Relaxed surfaces of Cr2O3 (R-3c)

Miller indices refer to the conventional cell with roughly a = 5.0 Å, c = 13.6 Å. A slab's termination, or an adsorbate's site, needn't be the most stable one. Unless it was free, the lattice is the bulk crystal's, which may come from another functional.

A (01-12) slab (12 Cr and 18 O atoms), relaxed in r2SCAN+U:
30
Lattice="4.9665 0 0 0 5.374 0 0 0 23.7794" pbc="T T F"
O 3.262 1.236 7.184
O 4.188 3.923 7.184
Cr 4.86 2.151 7.621
Cr 2.59 4.838 7.621
O 0.965 0.576 8.19
O 1.518 3.263 8.19
Cr 2.464 1.705 8.924
Cr 0.019 4.392 8.924
O 4.203 2.565 9.381
O 3.247 5.252 9.381
O 1.715 1.676 10.773
O 0.768 4.363 10.773
Cr 0.009 2.541 11.192
Cr 2.475 5.228 11.192
O 4 0.98 11.89
O 3.449 3.667 11.89
Cr 2.475 2.106 12.587
Cr 0.009 4.793 12.587
O 1.715 0.284 13.007
O 0.768 2.971 13.007
O 3.247 2.082 14.398
O 4.203 4.769 14.398
Cr 2.464 0.256 14.856
Cr 0.02 2.943 14.856
O 0.965 1.384 15.59
O 1.518 4.071 15.59
Cr 2.59 2.496 16.158
Cr 4.86 5.183 16.158
O 3.262 0.724 16.595
O 4.188 3.411 16.595

A (0001) slab (12 Cr and 18 O atoms), relaxed in r2SCAN+U:
30
Lattice="4.9665 0 0 -2.4833 4.3011 0 0 0 27.529" pbc="T T F"
Cr 0 0 7.634
O 1.734 0.055 8.084
O 4.052 1.474 8.084
O 1.664 2.772 8.084
Cr 0 2.867 9.085
Cr 2.483 1.434 9.306
O 0.783 1.54 10.354
O -1.541 2.853 10.354
O 0.758 4.209 10.354
Cr 0 0 11.301
Cr 0 2.867 11.683
O -0.754 1.318 12.629
O 1.719 2.99 12.629
O -0.965 4.295 12.629
Cr 2.483 1.434 13.565
Cr 0 0 13.96
O 3.237 0.116 14.895
O 0.965 1.44 14.895
O 3.248 2.745 14.895
Cr 0 2.867 15.842
Cr 2.483 1.434 16.223
O -0.758 1.525 17.171
O 1.541 2.882 17.171
O -0.783 4.195 17.171
Cr 0 0 18.219
Cr 0 2.867 18.439
O 0.749 1.378 19.441
O -1.664 2.963 19.441
O 0.915 4.261 19.441
Cr 2.483 1.434 19.89
